Relaxed structures from a DFT study of Re on Pt's site at the intrinsic stacking fault on (111) in Pt (Fm-3m)

They can include metastable forms and reference structures, such as a clean host or a free molecule. Learned potentials proposed many of the starting structures, and made any amorphous part.

A guest at one site (Pt131Re), relaxed in r2SCAN:
132
Lattice="8.3613 -4.8274 0 0 9.6548 0 0 0 25.1164" pbc="T T T"
Pt 5.576 -3.219 2.238
Pt 4.176 -0.802 2.239
Pt 6.969 -0.806 2.238
Pt 5.573 1.609 2.238
Pt 1.394 4.018 2.239
Pt 4.18 4.022 2.238
Pt 6.972 4.025 2.239
Pt 0 6.438 2.238
Pt 2.787 6.438 2.238
Pt 1.394 -0.802 2.251
Pt 0.002 1.608 2.251
Pt 2.785 1.608 2.251
Pt 6.97 -4.022 4.529
Pt 2.785 -1.608 4.529
Pt 5.573 -1.608 4.508
Pt 1.394 0.805 4.547
Pt 4.179 0.805 4.529
Pt 6.968 0.805 4.511
Pt 0 3.216 4.529
Pt 2.787 3.216 4.529
Pt 5.575 3.219 4.508
Pt 1.394 5.631 4.508
Pt 4.181 5.632 4.511
Pt 0.002 8.047 4.529
Pt 4.197 -2.418 6.785
Pt 6.987 -2.425 6.811
Pt 2.79 -0.002 6.825
Pt 5.586 -0.013 6.785
Pt 1.394 2.417 6.825
Pt 4.162 2.403 6.811
Pt 6.951 2.41 6.785
Pt 0.005 4.844 6.785
Pt 2.782 4.844 6.785
Pt 5.563 4.815 6.785
Pt 8.358 4.826 6.825
Pt 1.394 7.263 6.811
Pt 1.394 -0.772 9.131
Pt 4.212 -0.823 9.054
Pt 6.992 -0.809 9.058
Pt 0.028 1.593 9.131
Pt 2.759 1.593 9.131
Pt 5.558 1.591 9.058
Pt 8.353 1.632 9.058
Pt 4.157 4.018 9.058
Pt 6.936 4.005 9.054
Pt 1.394 4.059 9.054
Pt 5.59 6.418 9.058
Pt 2.795 6.46 9.058
Pt 6.968 0.805 11.342
Pt 4.181 5.632 11.342
Pt 7.007 -4.033 11.358
Pt 2.776 -1.57 11.358
Pt 5.586 -1.616 11.35
Re 1.394 0.805 11.368
Pt 4.142 0.795 11.358
Pt 0.028 3.189 11.358
Pt 2.759 3.189 11.358
Pt 5.563 3.212 11.35
Pt 1.394 5.645 11.35
Pt 0.011 8.084 11.358
Pt 1.394 -0.784 13.622
Pt 0.018 1.599 13.622
Pt 2.769 1.599 13.622
Pt 4.201 -0.816 13.688
Pt 6.975 -0.804 13.675
Pt 5.571 1.602 13.675
Pt 8.357 1.615 13.675
Pt 1.394 4.047 13.688
Pt 4.173 4.024 13.675
Pt 6.947 4.011 13.688
Pt 2.792 6.443 13.675
Pt 5.577 6.43 13.675
Pt 6.973 -4.018 15.966
Pt 5.57 -1.607 15.983
Pt 8.36 -1.616 15.966
Pt 1.394 0.805 15.964
Pt 4.175 0.809 15.966
Pt 6.968 0.805 15.98
Pt 2.789 3.211 15.966
Pt 5.578 3.221 15.983
Pt 1.394 5.627 15.983
Pt 4.181 5.632 15.98
Pt 0.007 8.048 15.966
Pt 2.78 8.048 15.966
Pt 6.969 -2.414 18.24
Pt 2.789 -0.001 18.238
Pt 1.394 2.415 18.238
Pt 4.18 2.413 18.24
Pt 8.36 4.827 18.238
Pt 1.394 7.242 18.24
Pt 4.181 -2.414 18.251
Pt 5.575 0 18.251
Pt 6.967 2.413 18.251
Pt 0 4.828 18.251
Pt 2.787 4.828 18.251
Pt 5.573 4.827 18.251
Pt 5.577 -3.219 20.523
Pt 1.394 -0.803 20.516
Pt 4.181 -0.805 20.52
Pt 6.97 -0.806 20.523
Pt 0.002 1.608 20.516
Pt 2.785 1.608 20.516
Pt 5.571 1.608 20.523
Pt 1.394 4.023 20.52
Pt 4.178 4.021 20.523
Pt 6.968 4.023 20.52
Pt 0 6.44 20.523
Pt 2.787 6.44 20.523
Pt 6.969 -4.023 22.8
Pt 2.787 -1.608 22.8
Pt 5.574 -1.609 22.799
Pt 1.394 0.805 22.804
Pt 4.179 0.804 22.8
Pt 6.968 0.805 22.8
Pt 0.001 3.217 22.8
Pt 2.786 3.217 22.8
Pt 5.574 3.218 22.799
Pt 1.394 5.632 22.799
Pt 4.181 5.632 22.8
Pt 0 8.047 22.8
Pt 4.181 -2.414 25.077
Pt 6.968 -2.414 25.079
Pt 0 0 25.082
Pt 2.787 0 25.082
Pt 5.574 0 25.077
Pt 1.394 2.414 25.082
Pt 4.18 2.413 25.079
Pt 6.968 2.414 25.077
Pt 0 4.828 25.077
Pt 2.787 4.828 25.077
Pt 5.574 4.827 25.077
Pt 1.394 7.242 25.079

A guest at one site (Pt131Re), relaxed in r2SCAN:
132
Lattice="8.3613 -4.8274 0 0 9.6548 0 0 0 25.1164" pbc="T T T"
Pt 5.574 -3.218 2.234
Pt 1.396 -0.804 2.248
Pt 4.178 -0.804 2.248
Pt 6.965 -0.803 2.228
Pt 0.002 1.611 2.248
Pt 5.572 1.611 2.248
Pt 1.393 4.021 2.248
Pt 4.181 4.021 2.248
Pt 6.97 4.024 2.228
Pt 0 6.437 2.234
Pt 2.787 6.434 2.228
Pt 2.787 1.609 2.263
Pt 2.787 -1.595 4.532
Pt 5.588 -1.614 4.511
Pt 1.39 0.802 4.545
Pt 4.184 0.802 4.545
Pt 6.979 0.795 4.511
Pt 0.012 3.211 4.532
Pt 2.787 3.222 4.545
Pt 5.562 3.211 4.532
Pt 8.347 3.214 4.511
Pt 1.397 5.646 4.511
Pt 4.178 5.646 4.511
Pt 6.957 5.622 4.511
Pt 4.188 -2.387 6.794
Pt 6.987 -2.434 6.794
Pt 2.787 0.034 6.846
Pt 5.607 -0.019 6.782
Pt 1.423 2.397 6.846
Pt 4.151 2.397 6.846
Pt 6.948 2.394 6.794
Pt 0.027 4.82 6.794
Pt 5.547 4.82 6.794
Pt 8.329 4.809 6.782
Pt 2.787 4.865 6.782
Pt 1.386 7.268 6.794
Pt 5.574 -3.218 9.045
Pt 6.977 -0.81 9.05
Pt 6.959 4.018 9.05
Pt 0 6.437 9.045
Pt 2.787 6.447 9.05
Pt 1.412 -0.763 9.06
Pt 4.162 -0.763 9.06
Pt 0.046 1.604 9.06
Re 2.787 1.609 9.084
Pt 5.529 1.604 9.06
Pt 1.42 3.986 9.06
Pt 4.154 3.986 9.06
Pt 6.978 -4.007 11.339
Pt 5.556 -1.608 11.339
Pt 1.411 0.815 11.317
Pt 4.163 0.815 11.317
Pt 6.957 0.82 11.339
Pt 2.787 3.198 11.317
Pt 1.386 5.615 11.339
Pt 4.189 5.615 11.339
Pt 0.019 8.047 11.339
Pt 8.33 -1.591 11.365
Pt 5.605 3.236 11.365
Pt 2.787 8.01 11.365
Pt 5.574 -3.218 13.673
Pt 1.392 -0.803 13.677
Pt 4.183 -0.803 13.677
Pt 6.968 -0.805 13.682
Pt 0.001 1.607 13.677
Pt 2.787 1.609 13.679
Pt 5.573 1.607 13.677
Pt 1.396 4.024 13.677
Pt 4.178 4.024 13.677
Pt 6.967 4.023 13.682
Pt 0 6.437 13.673
Pt 2.787 6.437 13.682
Pt 2.787 -1.606 15.981
Pt 5.575 -1.609 15.98
Pt 1.393 0.804 15.979
Pt 4.181 0.804 15.979
Pt 6.968 0.804 15.98
Pt 0.002 3.217 15.981
Pt 2.787 3.219 15.979
Pt 5.572 3.217 15.981
Pt 8.36 3.218 15.98
Pt 1.394 5.633 15.98
Pt 4.18 5.633 15.98
Pt 6.967 5.631 15.98
Pt 4.181 -2.414 18.248
Pt 6.968 -2.414 18.248
Pt 2.787 0.001 18.248
Pt 1.394 2.413 18.248
Pt 4.18 2.413 18.248
Pt 6.968 2.413 18.248
Pt 0 4.828 18.248
Pt 5.574 4.828 18.248
Pt 1.393 7.241 18.248
Pt -0.001 0 18.25
Pt 5.575 0 18.25
Pt 2.787 4.828 18.25
Pt 5.574 -3.218 20.521
Pt 1.394 -0.804 20.523
Pt 4.181 -0.804 20.523
Pt 6.968 -0.805 20.522
Pt 0.001 1.609 20.523
Pt 2.787 1.609 20.527
Pt 5.574 1.609 20.523
Pt 1.394 4.023 20.523
Pt 4.18 4.023 20.523
Pt 6.967 4.022 20.522
Pt 0 6.437 20.521
Pt 2.787 6.437 20.522
Pt 6.968 -4.023 22.799
Pt 2.787 -1.609 22.801
Pt 5.574 -1.609 22.799
Pt 1.394 0.805 22.806
Pt 4.181 0.805 22.806
Pt 6.968 0.804 22.799
Pt 0.001 3.218 22.801
Pt 2.787 3.218 22.806
Pt 5.574 3.218 22.801
Pt 1.394 5.632 22.799
Pt 4.181 5.632 22.799
Pt 0 8.046 22.799
Pt 4.181 -2.412 25.076
Pt 6.969 -2.415 25.076
Pt 0.003 0.002 25.078
Pt 2.787 0.001 25.087
Pt 5.571 0.002 25.078
Pt 1.395 2.413 25.087
Pt 4.179 2.413 25.087
Pt 6.966 2.412 25.076
Pt 0.002 4.827 25.076
Pt 2.787 4.824 25.078
Pt 5.572 4.827 25.076
Pt 1.393 7.243 25.076

A guest at one site (Pt131Re), relaxed in r2SCAN:
132
Lattice="8.3613 -4.8274 0 0 9.6548 0 0 0 25.1164" pbc="T T T"
Pt 4.19 -0.812 2.235
Pt 6.97 -0.792 2.235
Pt 5.563 1.605 2.235
Pt 1.392 4.035 2.235
Pt 4.171 4.015 2.235
Pt 2.799 6.432 2.235
Pt 5.583 -3.224 2.253
Pt 1.397 -0.807 2.263
Pt 0 1.613 2.263
Pt 2.778 1.604 2.253
Pt 6.964 4.021 2.263
Pt 0 6.447 2.253
Pt 2.818 -1.627 4.509
Pt 5.597 -1.614 4.524
Pt 4.164 0.787 4.524
Pt 6.961 0.827 4.524
Pt 2.764 3.213 4.524
Pt 5.544 3.201 4.509
Pt 0 3.254 4.509
Pt 4.197 5.615 4.524
Pt 1.401 5.655 4.524
Pt 6.994 -4.038 4.564
Pt 1.367 0.789 4.564
Pt 0 8.076 4.564
Pt 6.991 -2.453 6.789
Pt 4.182 -2.414 6.788
Re 0 0 6.798
Pt 2.742 -0.001 6.789
Pt 5.574 0 6.789
Pt 1.37 2.375 6.789
Pt 4.18 2.413 6.788
Pt 6.99 2.453 6.789
Pt 0 4.828 6.788
Pt 2.787 4.827 6.789
Pt 5.62 4.827 6.789
Pt 1.372 7.281 6.789
Pt 1.369 -0.79 9.014
Pt 4.166 -0.789 9.047
Pt 6.961 -0.825 9.047
Pt 0 1.58 9.014
Pt 5.595 1.614 9.047
Pt 1.4 4.002 9.047
Pt 4.195 4.039 9.047
Pt 6.993 4.037 9.014
Pt 2.766 6.441 9.047
Pt 5.545 -3.201 9.062
Pt 2.817 1.626 9.062
Pt 0 6.402 9.062
Pt 6.965 -4.021 11.332
Pt 2.792 -1.612 11.34
Pt 1.396 0.806 11.332
Pt 0 3.224 11.34
Pt 5.57 3.216 11.34
Pt 0 8.042 11.332
Pt 5.574 -1.606 11.358
Pt 4.183 0.803 11.358
Pt 6.965 0.803 11.358
Pt 2.787 3.221 11.358
Pt 1.396 5.631 11.358
Pt 4.178 5.631 11.358
Pt 5.578 -3.221 13.68
Pt 1.393 -0.804 13.671
Pt 4.182 -0.806 13.688
Pt 6.968 -0.803 13.688
Pt 0 1.609 13.671
Pt 2.783 1.607 13.68
Pt 5.572 1.608 13.688
Pt 1.393 4.025 13.688
Pt 4.179 4.022 13.688
Pt 6.968 4.023 13.671
Pt 0 6.441 13.68
Pt 2.789 6.436 13.688
Pt 6.969 -4.023 15.978
Pt 2.784 -1.607 15.982
Pt 5.573 -1.61 15.985
Pt 1.393 0.804 15.978
Pt 4.181 0.806 15.985
Pt 6.969 0.804 15.985
Pt 0 3.215 15.982
Pt 2.789 3.217 15.985
Pt 5.577 3.22 15.982
Pt 1.392 5.631 15.985
Pt 4.181 5.634 15.985
Pt 0 8.047 15.978
Pt 6.968 -2.415 18.25
Pt 2.786 0 18.25
Pt 1.393 2.413 18.25
Pt 6.969 2.415 18.25
Pt 5.575 4.828 18.25
Pt 1.393 7.242 18.25
Pt 4.18 -2.413 18.251
Pt 0 0 18.251
Pt 5.574 0 18.251
Pt 4.181 2.414 18.251
Pt 0 4.827 18.251
Pt 2.787 4.827 18.251
Pt 5.575 -3.219 20.524
Pt 1.393 -0.804 20.527
Pt 4.18 -0.804 20.523
Pt 6.968 -0.805 20.523
Pt 0 1.609 20.527
Pt 2.787 1.609 20.524
Pt 5.575 1.609 20.523
Pt 1.394 4.022 20.523
Pt 4.181 4.023 20.523
Pt 6.968 4.023 20.527
Pt 0 6.437 20.524
Pt 2.787 6.437 20.523
Pt 6.969 -4.023 22.809
Pt 2.784 -1.607 22.802
Pt 5.575 -1.609 22.8
Pt 1.393 0.804 22.809
Pt 4.18 0.804 22.8
Pt 6.968 0.806 22.8
Pt 0 3.215 22.802
Pt 2.786 3.218 22.8
Pt 5.577 3.22 22.802
Pt 1.394 5.633 22.8
Pt 4.181 5.631 22.8
Pt 0 8.047 22.809
Pt 4.178 -2.412 25.069
Pt 6.967 -2.416 25.087
Pt 0 0 25.099
Pt 2.785 0.002 25.087
Pt 5.574 0 25.074
Pt 1.394 2.411 25.087
Pt 4.183 2.415 25.069
Pt 6.97 2.414 25.087
Pt 0 4.824 25.069
Pt 2.787 4.827 25.074
Pt 5.576 4.829 25.087
Pt 1.391 7.242 25.087

A guest at one site (Pt131Re), relaxed in r2SCAN:
132
Lattice="8.3613 -4.8274 0 0 9.6548 0 0 0 25.1164" pbc="T T T"
Pt 2.787 0.031 0.011
Pt 1.42 2.398 0.011
Pt 4.154 2.398 0.011
Pt 5.574 -3.218 2.238
Pt 1.416 -0.766 2.238
Pt 4.158 -0.766 2.238
Pt 6.968 -0.805 2.238
Pt 0.045 1.609 2.238
Re 2.787 1.609 2.239
Pt 5.53 1.609 2.238
Pt 1.416 3.984 2.238
Pt 4.158 3.984 2.238
Pt 6.968 4.023 2.238
Pt 0 6.437 2.238
Pt 2.787 6.437 2.238
Pt 6.985 -4.004 4.508
Pt 5.55 -1.604 4.508
Pt 8.329 -1.591 4.523
Pt 1.42 0.82 4.466
Pt 4.154 0.82 4.466
Pt 6.951 0.823 4.508
Pt 2.787 3.188 4.466
Pt 5.606 3.237 4.523
Pt 1.386 5.608 4.508
Pt 4.188 5.608 4.508
Pt 2.787 8.009 4.523
Pt 0.024 8.051 4.508
Pt 6.956 -2.404 6.793
Pt 0.013 0.007 6.773
Pt 2.787 -0.005 6.762
Pt 5.561 0.007 6.773
Pt 8.347 0.005 6.793
Pt 1.389 2.416 6.762
Pt 4.185 2.416 6.762
Pt 6.979 2.423 6.793
Pt 2.787 4.812 6.773
Pt 5.588 4.832 6.793
Pt 1.396 7.226 6.793
Pt 4.178 7.226 6.793
Pt 1.394 -0.803 9.047
Pt 4.181 -0.803 9.047
Pt 0.002 1.608 9.047
Pt 2.787 1.609 9.034
Pt 5.572 1.608 9.047
Pt 1.395 4.022 9.047
Pt 4.179 4.022 9.047
Pt 5.574 -3.218 9.06
Pt 6.969 -0.805 9.064
Pt 6.967 4.022 9.064
Pt 0 6.437 9.06
Pt 2.787 6.437 9.064
Pt 1.393 0.804 11.348
Pt 4.181 0.804 11.348
Pt 2.787 3.219 11.348
Pt 2.787 -1.602 11.354
Pt 5.578 -1.609 11.356
Pt 6.97 0.801 11.356
Pt 0.006 3.215 11.354
Pt 5.568 3.215 11.354
Pt 8.358 3.218 11.356
Pt 1.395 5.635 11.356
Pt 4.179 5.635 11.356
Pt 6.966 5.629 11.356
Pt 5.574 -3.218 13.686
Pt 1.395 -0.805 13.684
Pt 4.179 -0.805 13.684
Pt 6.965 -0.803 13.686
Pt 0.001 1.611 13.684
Pt 2.787 1.609 13.685
Pt 5.573 1.611 13.684
Pt 1.393 4.021 13.684
Pt 4.181 4.021 13.684
Pt 6.97 4.024 13.686
Pt 0 6.437 13.686
Pt 2.787 6.434 13.686
Pt 6.969 -4.022 15.984
Pt 2.787 -1.609 15.985
Pt 5.573 -1.609 15.984
Pt 1.395 0.805 15.988
Pt 4.18 0.805 15.988
Pt 6.967 0.805 15.984
Pt 0 3.218 15.985
Pt 2.787 3.217 15.988
Pt 5.574 3.218 15.985
Pt 1.393 5.631 15.984
Pt 4.181 5.631 15.984
Pt 0.001 8.046 15.984
Pt 4.181 -2.412 18.25
Pt 6.969 -2.415 18.25
Pt 0.003 0.002 18.252
Pt 2.787 0.001 18.26
Pt 5.571 0.002 18.252
Pt 1.395 2.413 18.26
Pt 4.18 2.413 18.26
Pt 6.967 2.413 18.25
Pt 0.001 4.827 18.25
Pt 2.787 4.824 18.252
Pt 5.573 4.827 18.25
Pt 1.393 7.243 18.25
Pt 5.574 -3.218 20.52
Pt 1.396 -0.804 20.533
Pt 4.178 -0.804 20.533
Pt 6.965 -0.803 20.515
Pt 0.002 1.611 20.533
Pt 2.787 1.609 20.546
Pt 5.572 1.611 20.533
Pt 1.393 4.02 20.533
Pt 4.181 4.02 20.533
Pt 6.97 4.024 20.515
Pt 0 6.437 20.52
Pt 2.787 6.433 20.515
Pt 2.787 -1.597 22.817
Pt 5.587 -1.614 22.797
Pt 1.39 0.802 22.827
Pt 4.185 0.802 22.827
Pt 6.978 0.796 22.797
Pt 0.01 3.212 22.817
Pt 2.787 3.223 22.827
Pt 5.564 3.212 22.817
Pt 8.349 3.214 22.797
Pt 1.396 5.645 22.797
Pt 4.178 5.645 22.797
Pt 6.958 5.623 22.797
Pt 4.189 -2.39 25.085
Pt 6.984 -2.432 25.085
Pt 5.607 -0.019 25.071
Pt 6.951 2.395 25.085
Pt 0.025 4.822 25.085
Pt 5.55 4.822 25.085
Pt 8.329 4.809 25.071
Pt 2.787 4.865 25.071
Pt 1.386 7.265 25.085

A guest at one site (Pt131Re), relaxed in r2SCAN:
132
Lattice="8.3613 -4.8274 0 0 9.6548 0 0 0 25.1164" pbc="T T T"
Pt 5.543 -3.2 2.246
Pt 1.367 -0.789 2.19
Pt 4.164 -0.787 2.231
Pt 6.96 -0.828 2.231
Pt 0 1.579 2.19
Pt 2.819 1.627 2.246
Pt 5.598 1.614 2.231
Pt 1.401 4 2.231
Pt 4.197 4.041 2.231
Pt 6.994 4.038 2.19
Pt 0 6.4 2.246
Pt 2.763 6.442 2.231
Pt 6.964 -4.021 4.491
Pt 2.777 -1.603 4.501
Pt 5.562 -1.605 4.52
Pt 1.397 0.807 4.491
Pt 4.191 0.813 4.52
Pt 6.97 0.791 4.52
Pt 0 3.206 4.501
Pt 2.8 3.223 4.52
Pt 5.585 3.224 4.501
Pt 1.391 5.619 4.52
Pt 4.17 5.64 4.52
Pt 0 8.041 4.491
Pt 4.183 -2.415 6.797
Pt 6.97 -2.414 6.78
Pt 0 0 6.767
Pt 2.785 -0.001 6.78
Pt 5.574 0 6.793
Pt 1.391 2.413 6.78
Pt 4.179 2.412 6.797
Pt 6.967 2.416 6.78
Pt 0 4.83 6.797
Pt 2.787 4.827 6.793
Pt 5.576 4.826 6.78
Pt 1.394 7.243 6.78
Pt 1.392 -0.804 9.048
Pt 0 1.608 9.048
Pt 6.969 4.024 9.048
Pt 5.578 -3.22 9.055
Pt 4.179 -0.804 9.056
Pt 6.968 -0.806 9.056
Pt 2.783 1.607 9.055
Pt 5.575 1.61 9.056
Pt 1.393 4.021 9.056
Pt 4.182 4.023 9.056
Pt 0 6.441 9.055
Pt 2.786 6.437 9.056
Pt 6.968 -4.023 11.352
Pt 2.788 -1.61 11.356
Pt 5.575 -1.609 11.355
Pt 1.393 0.804 11.352
Pt 4.18 0.804 11.355
Pt 6.967 0.806 11.355
Pt 0 3.219 11.356
Pt 2.786 3.218 11.355
Pt 5.573 3.218 11.356
Pt 1.394 5.633 11.355
Pt 4.181 5.631 11.355
Pt 0 8.046 11.352
Pt 5.573 -3.218 13.684
Pt 1.393 -0.804 13.687
Pt 4.18 -0.804 13.685
Pt 6.967 -0.806 13.685
Pt 0 1.608 13.687
Pt 2.788 1.61 13.684
Pt 5.575 1.609 13.685
Pt 1.394 4.022 13.685
Pt 4.181 4.024 13.685
Pt 6.968 4.023 13.687
Pt 0 6.435 13.684
Pt 2.786 6.437 13.685
Pt 6.969 -4.024 15.992
Pt 2.783 -1.607 15.985
Pt 5.575 -1.61 15.984
Pt 1.392 0.804 15.992
Pt 4.179 0.804 15.984
Pt 6.968 0.806 15.984
Pt 0 3.214 15.985
Pt 2.786 3.217 15.984
Pt 5.578 3.22 15.985
Pt 1.393 5.633 15.984
Pt 4.182 5.631 15.984
Pt 0 8.047 15.992
Pt 4.179 -2.412 18.243
Pt 5.574 0 18.247
Pt 4.183 2.415 18.243
Pt 0 4.825 18.243
Pt 2.787 4.827 18.247
Pt 6.967 -2.416 18.26
Pt 0 0 18.273
Pt 2.785 0.001 18.26
Pt 1.394 2.412 18.26
Pt 6.97 2.414 18.26
Pt 5.576 4.829 18.26
Pt 1.391 7.242 18.26
Pt 5.585 -3.224 20.539
Pt 1.397 -0.807 20.549
Pt 4.191 -0.813 20.52
Pt 6.97 -0.791 20.52
Pt 0 1.614 20.549
Pt 2.777 1.603 20.539
Pt 5.562 1.605 20.52
Pt 1.391 4.036 20.52
Pt 4.17 4.014 20.52
Pt 6.964 4.021 20.549
Pt 0 6.449 20.539
Pt 2.8 6.432 20.52
Pt 6.994 -4.038 22.85
Pt 2.819 -1.627 22.794
Pt 5.598 -1.614 22.809
Pt 1.367 0.789 22.85
Pt 4.164 0.787 22.809
Pt 6.96 0.828 22.809
Pt 2.763 3.213 22.809
Pt 5.543 3.2 22.794
Pt 0 3.255 22.794
Pt 4.197 5.614 22.809
Pt 1.401 5.655 22.809
Pt 0 8.076 22.85
Pt 6.99 -2.452 25.078
Pt 4.181 -2.414 25.078
Re 0 0 25.078
Pt 2.742 0 25.078
Pt 5.574 0 25.078
Pt 1.371 2.375 25.078
Pt 4.181 2.414 25.078
Pt 6.99 2.452 25.078
Pt 0 4.827 25.078
Pt 2.787 4.827 25.078
Pt 5.619 4.827 25.078
Pt 1.371 7.28 25.078
